Relaxed structures from a DFT study of these cases:
- tris(dimethylamino)silane adsorbed on a full inhibitor layer of aniline (bound by aniline → C6H6N* + ½ H2; 2.0 per nm²) on bare W(110)
- the reaction SiH(NMe2)3 → Si(NMe2)3* + H* (SiH(NMe2)3 = tris(dimethylamino)silane) at a full inhibitor layer of aniline (bound by aniline → C6H6N* + ½ H2; 2.0 per nm²) on bare W(110)
- tris(dimethylamino)silane adsorbed on a full inhibitor layer of aniline (bound by aniline → C6H6N* + ½ H2; 2.0 per nm²), less one molecule per cell, on bare W(110)
- the reaction SiH(NMe2)3 → Si(NMe2)3* + H* (SiH(NMe2)3 = tris(dimethylamino)silane) at a full inhibitor layer of aniline (bound by aniline → C6H6N* + ½ H2; 2.0 per nm²), less one molecule per cell, on bare W(110)

They can include metastable forms and reference structures, such as a clean host or a free molecule. Learned potentials proposed many of the starting structures, and made any amorphous part.

A slab (C18H31N5SiW84), relaxed in r2SCAN+rVV10 with the first 42 atoms held:
139
Lattice="12.9382 0 0 -5.9863 11.47 0 0 0 25" pbc="T T F"
W 3.862 0.273 6
W 11.586 0.819 6
W 6.373 1.365 6
W 1.159 1.912 6
W 8.883 2.458 6
W 3.669 3.004 6
W -1.545 3.55 6
W 6.179 4.096 6
W 0.965 4.643 6
W 8.69 5.189 6
W 3.476 5.735 6
W -1.738 6.281 6
W 5.986 6.827 6
W 0.772 7.374 6
W 8.497 7.92 6
W 3.283 8.466 6
W -1.931 9.012 6
W 5.793 9.558 6
W 0.579 10.104 6
W -4.635 10.651 6
W 3.09 11.197 6
W 0 0 8.235
W 7.724 0.546 8.235
W 2.51 1.092 8.235
W 10.235 1.639 8.235
W 5.021 2.185 8.235
W -0.193 2.731 8.235
W 7.531 3.277 8.235
W 2.317 3.823 8.235
W 10.042 4.37 8.235
W 4.828 4.916 8.235
W -0.386 5.462 8.235
W 7.338 6.008 8.235
W 2.124 6.554 8.235
W -3.09 7.101 8.235
W 4.635 7.647 8.235
W -0.579 8.193 8.235
W 7.145 8.739 8.235
W 1.931 9.285 8.235
W -3.283 9.832 8.235
W 4.441 10.378 8.235
W -0.772 10.924 8.235
W 6.381 1.346 10.438
W 8.871 2.475 10.439
W 0.583 10.095 10.449
W 3.86 0.28 10.48
W 11.596 0.823 10.47
W 1.169 1.909 10.503
W 3.681 3.011 10.505
W -1.559 3.563 10.497
W 6.184 4.078 10.455
W 0.934 4.632 10.455
W 8.705 5.216 10.47
W 3.463 5.73 10.477
W -1.755 6.277 10.465
W 5.969 6.812 10.478
W 0.756 7.37 10.468
W 8.493 7.92 10.468
W 3.294 8.478 10.476
W -1.939 8.997 10.475
W 5.798 9.572 10.497
W -4.62 10.66 10.477
W 3.101 11.198 10.478
W 7.507 3.258 12.516
W 7.685 0.519 12.6
W 7.368 5.997 12.614
W 2.115 6.576 12.59
W -0.554 8.194 12.601
W 7.146 8.695 12.581
W 1.96 9.289 12.622
W -3.249 9.853 12.627
W -0.729 10.881 12.581
W 2.568 1.064 12.713
W 10.173 1.644 12.653
W 5.029 2.145 12.683
W -0.173 2.717 12.745
W 2.229 3.916 12.711
W 10.086 4.393 12.73
W 4.668 7.639 12.666
W 4.459 10.376 12.731
W 4.952 4.877 12.769
W -0.442 5.477 12.765
W -3.099 7.09 12.765
W -5.949 11.44 12.758
N 3.783 1.81 14.42
N 9.95 3.001 14.384
H -0.028 5.549 14.501
C 2.72 5.409 14.567
C 4.094 6.022 14.554
C 10.479 0.665 14.748
C 10.951 2.052 14.677
C 3.837 3.215 14.667
H -3.881 9.372 14.664
C 5.516 11.083 14.745
C 2.596 3.954 14.819
H 4.146 7.093 14.849
H 1.347 7.906 14.793
C 0.341 1.35 14.918
C -0.602 2.447 14.889
H 9.085 2.793 14.875
C 5.112 3.821 14.947
C 5.235 5.233 14.991
Si -1.407 6.514 15.031
N -3.069 7.45 14.999
H -2.088 9.333 15.033
C 6.9 11.446 14.982
H 4.197 1.227 15.141
H 1.962 5.974 15.107
H 5.229 10.104 15.136
H 5.947 3.189 15.234
H 9.558 0.475 15.294
H 1.347 1.57 15.255
C -3.055 8.892 15.264
H 6.113 5.709 15.406
H 8.465 5.912 15.35
H 7.818 7.548 15.43
H -0.407 3.352 15.451
H -5.373 10.74 15.458
H 1.875 3.607 15.555
C 8.683 6.923 15.689
C 0.928 8.155 15.776
N -0.46 7.772 15.864
H 1.043 9.241 15.897
H 9.418 4.554 16.226
H -3.316 9.123 16.303
N -1.59 5.38 16.389
H 1.545 7.667 16.553
H 0.463 5.667 16.81
H 8.822 6.933 16.778
C 10.263 4.58 16.903
H 10.585 3.54 17.057
C -0.421 5.181 17.226
C -0.958 8.214 17.161
H -1.04 9.308 17.206
H -0.191 4.111 17.338
H -1.929 7.775 17.386
H 9.913 4.954 17.88
H -0.267 7.907 17.958
H -0.575 5.578 18.241

A slab (C18H31N5SiW84), relaxed in r2SCAN+rVV10 with the first 42 atoms held:
139
Lattice="12.9382 0 0 -5.9863 11.47 0 0 0 25" pbc="T T F"
W 3.862 0.273 6
W 11.586 0.819 6
W 6.373 1.365 6
W 1.159 1.912 6
W 8.883 2.458 6
W 3.669 3.004 6
W -1.545 3.55 6
W 6.179 4.096 6
W 0.965 4.643 6
W 8.69 5.189 6
W 3.476 5.735 6
W -1.738 6.281 6
W 5.986 6.827 6
W 0.772 7.374 6
W 8.497 7.92 6
W 3.283 8.466 6
W -1.931 9.012 6
W 5.793 9.558 6
W 0.579 10.104 6
W -4.635 10.651 6
W 3.09 11.197 6
W 0 0 8.235
W 7.724 0.546 8.235
W 2.51 1.092 8.235
W 10.235 1.639 8.235
W 5.021 2.185 8.235
W -0.193 2.731 8.235
W 7.531 3.277 8.235
W 2.317 3.823 8.235
W 10.042 4.37 8.235
W 4.828 4.916 8.235
W -0.386 5.462 8.235
W 7.338 6.008 8.235
W 2.124 6.554 8.235
W -3.09 7.101 8.235
W 4.635 7.647 8.235
W -0.579 8.193 8.235
W 7.145 8.739 8.235
W 1.931 9.285 8.235
W -3.283 9.832 8.235
W 4.441 10.378 8.235
W -0.772 10.924 8.235
W 6.381 1.348 10.436
W 8.871 2.477 10.445
W 0.937 4.633 10.448
W 3.863 0.284 10.482
W 11.596 0.822 10.479
W 1.169 1.904 10.509
W 3.679 3.015 10.508
W -1.568 3.539 10.469
W 6.181 4.082 10.464
W 8.692 5.203 10.46
W 3.464 5.73 10.482
W -1.744 6.286 10.471
W 5.967 6.815 10.488
W 0.771 7.388 10.456
W 8.494 7.917 10.473
W 3.293 8.477 10.477
W -1.937 9.015 10.466
W 5.8 9.571 10.498
W 0.577 10.087 10.47
W -4.621 10.657 10.476
W 3.097 11.204 10.474
W 7.501 3.264 12.526
W 7.688 0.531 12.602
W -0.433 5.433 12.569
W 7.383 5.999 12.642
W 2.098 6.587 12.605
W -3.093 7.086 12.631
W 7.178 8.684 12.613
W 1.96 9.29 12.624
W -3.241 9.83 12.637
W -0.732 10.881 12.592
W 2.559 1.061 12.699
W 10.171 1.65 12.672
W 5.037 2.139 12.684
W 2.219 3.933 12.729
W 10.085 4.392 12.719
W 4.672 7.633 12.663
W -0.568 8.168 12.719
W 4.466 10.375 12.709
W -0.182 2.725 12.753
W 4.95 4.879 12.786
W -5.939 11.434 12.763
N 3.76 1.86 14.397
N 9.999 3.066 14.428
C 3.798 3.271 14.647
C 2.664 5.456 14.578
C 4.052 6.057 14.551
H -0.447 7.726 14.555
C 10.978 2.081 14.692
C 5.48 11.098 14.741
C 10.472 0.71 14.767
C 2.55 3.998 14.838
H 4.122 7.13 14.831
C 0.355 1.308 14.923
C -0.557 2.44 14.899
H 9.135 2.884 14.931
H -2.946 10.362 14.946
C 5.071 3.87 14.968
C 5.189 5.275 15.014
C 6.871 11.421 14.987
H 4.133 1.288 15.149
H 1.901 6.05 15.1
H 5.169 10.119 15.118
H 9.549 0.538 15.317
H 1.366 1.503 15.262
H 5.898 3.233 15.264
H 1.567 9.729 15.255
H 6.071 5.761 15.414
H -5.414 10.677 15.421
H -0.332 3.286 15.537
H -0.413 5.513 15.51
H 1.845 3.636 15.582
H -0.537 11.374 15.647
H -3.361 8.805 15.721
H 2.833 8.594 15.753
H -2.03 4.967 15.937
C -2.886 9.771 15.898
Si -0.649 8.183 16.033
C 1.958 9.155 16.106
C -1.16 5.516 16.313
N -1.525 9.618 16.344
N 0.942 8.28 16.647
H -3.472 10.328 16.642
C -0.844 10.874 16.586
N -1.505 6.871 16.68
H 2.309 9.881 16.856
H 4.484 0.077 17.147
H -0.74 4.964 17.168
H 0.056 10.712 17.178
H 9.442 6.53 17.279
H 2.264 6.846 17.453
C -2.558 6.945 17.671
C 1.417 7.477 17.757
H -2.73 7.979 17.967
H 0.621 6.832 18.126
H -2.289 6.373 18.57
H 1.758 8.111 18.586

A slab (C18H31N5SiW84), relaxed in r2SCAN+rVV10 with the first 42 atoms held:
139
Lattice="12.9382 0 0 -5.9863 11.47 0 0 0 25" pbc="T T F"
W 3.862 0.273 6
W 11.586 0.819 6
W 6.373 1.365 6
W 1.159 1.912 6
W 8.883 2.458 6
W 3.669 3.004 6
W -1.545 3.55 6
W 6.179 4.096 6
W 0.965 4.643 6
W 8.69 5.189 6
W 3.476 5.735 6
W -1.738 6.281 6
W 5.986 6.827 6
W 0.772 7.374 6
W 8.497 7.92 6
W 3.283 8.466 6
W -1.931 9.012 6
W 5.793 9.558 6
W 0.579 10.104 6
W -4.635 10.651 6
W 3.09 11.197 6
W 0 0 8.235
W 7.724 0.546 8.235
W 2.51 1.092 8.235
W 10.235 1.639 8.235
W 5.021 2.185 8.235
W -0.193 2.731 8.235
W 7.531 3.277 8.235
W 2.317 3.823 8.235
W 10.042 4.37 8.235
W 4.828 4.916 8.235
W -0.386 5.462 8.235
W 7.338 6.008 8.235
W 2.124 6.554 8.235
W -3.09 7.101 8.235
W 4.635 7.647 8.235
W -0.579 8.193 8.235
W 7.145 8.739 8.235
W 1.931 9.285 8.235
W -3.283 9.832 8.235
W 4.441 10.378 8.235
W -0.772 10.924 8.235
W 6.384 1.339 10.448
W 0.947 4.654 10.429
W 3.857 0.281 10.482
W 11.593 0.8 10.467
W 1.169 1.919 10.49
W 8.879 2.465 10.452
W 3.683 3.011 10.511
W -1.558 3.561 10.496
W 6.189 4.074 10.461
W 8.704 5.21 10.481
W 3.463 5.723 10.475
W -1.762 6.279 10.465
W 5.971 6.81 10.485
W 0.752 7.369 10.464
W 8.485 7.919 10.481
W 3.296 8.477 10.482
W -1.948 8.997 10.477
W 5.804 9.559 10.486
W 0.582 10.099 10.454
W -4.626 10.656 10.475
W 3.111 11.2 10.485
W 7.504 3.253 12.527
W 7.693 0.504 12.619
W -0.164 2.775 12.592
W 7.369 6 12.62
W 2.099 6.566 12.595
W -0.569 8.188 12.603
W 7.115 8.728 12.6
W 1.918 9.263 12.606
W -3.274 9.868 12.622
W -0.746 10.873 12.59
W 0.002 0.02 12.728
W 2.537 1.059 12.74
W 10.18 1.618 12.674
W 5.019 2.136 12.688
W 2.216 3.903 12.717
W 10.083 4.375 12.737
W 4.648 7.616 12.657
W 4.959 4.865 12.777
W -0.451 5.469 12.761
W -3.1 7.107 12.784
W 4.429 10.314 12.832
N 3.753 1.799 14.427
N 9.828 2.959 14.399
C 11.944 1.705 14.518
H -0.094 5.454 14.505
C 2.68 5.398 14.583
C 4.055 6.014 14.56
H -0.456 2.658 14.743
C 3.81 3.202 14.68
C 9.765 0.548 14.811
C 10.512 1.788 14.791
H 8.884 2.898 14.782
C 2.575 3.942 14.831
C 12.67 0.477 14.875
H 4.108 7.083 14.857
H 1.159 7.929 14.91
H -3.737 9.4 14.897
C 5.911 10.73 14.899
C 5.084 3.814 14.956
C 5.196 5.226 15.002
N -3.094 7.388 15.034
C 4.452 10.727 14.985
H 8.719 0.592 15.127
H 4.158 1.213 15.149
H 1.922 5.966 15.122
Si -1.478 6.379 15.068
H 5.92 3.187 15.248
H -1.973 9.187 15.207
H 8.318 5.946 15.257
H 6.399 9.843 15.294
H 6.068 5.707 15.422
H 7.788 7.624 15.375
C -2.962 8.799 15.432
H 0.626 0.557 15.482
H 1.837 3.561 15.529
C 8.592 6.927 15.647
H 3.985 9.99 15.627
C 0.764 8.099 15.918
H 0.684 9.191 16.043
N -0.506 7.445 16.091
H 9.129 4.595 16.256
N -1.757 5.091 16.255
H 0.337 5.035 16.522
H -3.17 8.929 16.502
H 8.672 6.886 16.741
H 1.504 7.738 16.654
H -0.498 3.503 16.853
C 10.016 4.514 16.874
C -0.574 4.599 16.933
H 10.178 3.444 17.057
C -0.979 7.677 17.443
H -1.927 7.169 17.625
H -1.112 8.749 17.645
H 9.794 4.974 17.854
H -0.597 4.841 18.007
H -0.252 7.3 18.178

A slab (C18H31N5SiW84), relaxed in r2SCAN+rVV10 with the first 42 atoms held:
139
Lattice="12.9382 0 0 -5.9863 11.47 0 0 0 25" pbc="T T F"
W 3.862 0.273 6
W 11.586 0.819 6
W 6.373 1.365 6
W 1.159 1.912 6
W 8.883 2.458 6
W 3.669 3.004 6
W -1.545 3.55 6
W 6.179 4.096 6
W 0.965 4.643 6
W 8.69 5.189 6
W 3.476 5.735 6
W -1.738 6.281 6
W 5.986 6.827 6
W 0.772 7.374 6
W 8.497 7.92 6
W 3.283 8.466 6
W -1.931 9.012 6
W 5.793 9.558 6
W 0.579 10.104 6
W -4.635 10.651 6
W 3.09 11.197 6
W 0 0 8.235
W 7.724 0.546 8.235
W 2.51 1.092 8.235
W 10.235 1.639 8.235
W 5.021 2.185 8.235
W -0.193 2.731 8.235
W 7.531 3.277 8.235
W 2.317 3.823 8.235
W 10.042 4.37 8.235
W 4.828 4.916 8.235
W -0.386 5.462 8.235
W 7.338 6.008 8.235
W 2.124 6.554 8.235
W -3.09 7.101 8.235
W 4.635 7.647 8.235
W -0.579 8.193 8.235
W 7.145 8.739 8.235
W 1.931 9.285 8.235
W -3.283 9.832 8.235
W 4.441 10.378 8.235
W -0.772 10.924 8.235
W 6.372 1.331 10.443
W 8.875 2.474 10.444
W 0.938 4.634 10.448
W 3.864 0.284 10.492
W 11.594 0.822 10.483
W 1.171 1.908 10.515
W 3.678 3.015 10.506
W -1.569 3.538 10.473
W 6.186 4.082 10.451
W 8.695 5.204 10.455
W 3.462 5.731 10.475
W -1.745 6.284 10.461
W 5.969 6.813 10.48
W 0.778 7.4 10.459
W 8.488 7.917 10.46
W 3.305 8.477 10.472
W -1.932 9.027 10.471
W 5.805 9.574 10.488
W 0.566 10.081 10.48
W -4.622 10.666 10.476
W 3.091 11.187 10.49
W 7.507 3.274 12.518
W 7.679 0.561 12.57
W 5.042 2.155 12.647
W -0.424 5.418 12.566
W 7.38 6.008 12.633
W 2.108 6.577 12.61
W -3.129 7.086 12.609
W 4.683 7.617 12.632
W 7.155 8.7 12.602
W -3.268 9.851 12.59
W 2.568 1.074 12.727
W 10.183 1.653 12.689
W 2.238 3.944 12.748
W 10.08 4.387 12.715
W -0.618 8.133 12.682
W 4.449 10.408 12.749
W -0.741 10.864 12.726
W -0.173 2.725 12.757
W 4.965 4.878 12.765
W 1.943 9.254 12.759
W -5.947 11.439 12.775
H 3.125 9.908 14.006
N 3.814 1.906 14.375
N 10.031 3.08 14.438
C 4.166 6.08 14.518
C 3.876 3.316 14.624
C 2.772 5.508 14.604
C 11.036 2.11 14.678
C 10.549 0.727 14.791
C 2.639 4.047 14.846
H 4.25 7.158 14.779
C 5.574 11.132 14.804
H 7.711 0.08 14.902
C 0.42 1.385 14.906
C -0.51 2.502 14.907
C 5.163 3.894 14.936
Si 0.59 9.111 14.912
C 0.01 0.018 15.001
H 9.187 2.898 14.973
C 5.307 5.298 14.971
N -0.827 7.9 14.969
H 4.176 1.333 15.126
H 0.453 6.219 15.067
H -2.858 7.35 15.066
H -2.577 9.1 15.094
N -0.24 10.777 15.149
H 1.435 1.595 15.227
H 5.988 3.252 15.226
H -1.276 5.859 15.157
H 2.114 6.107 15.236
H 5.294 10.172 15.232
H 9.658 0.565 15.393
H 6.203 5.774 15.354
C -2.191 8.149 15.448
H -5.295 10.769 15.435
H 6.507 1.258 15.489
H -0.305 3.355 15.547
C -0.49 6.559 15.479
C 6.834 0.219 15.554
H 1.953 3.692 15.614
H 3.336 8.894 15.663
H -2.295 10.883 15.713
C -1.308 10.94 16.171
N 1.399 8.745 16.425
H -2.253 8.103 16.546
H 7.175 0.004 16.577
H -0.431 6.536 16.573
C 2.829 8.836 16.624
H 4.775 0.445 16.661
H -1.243 10.197 16.967
H 3.203 7.955 17.165
H 3.112 9.725 17.214
H -0.351 8.451 17.56
C 0.716 8.623 17.696
H 1.116 7.775 18.27
H 0.836 9.521 18.324
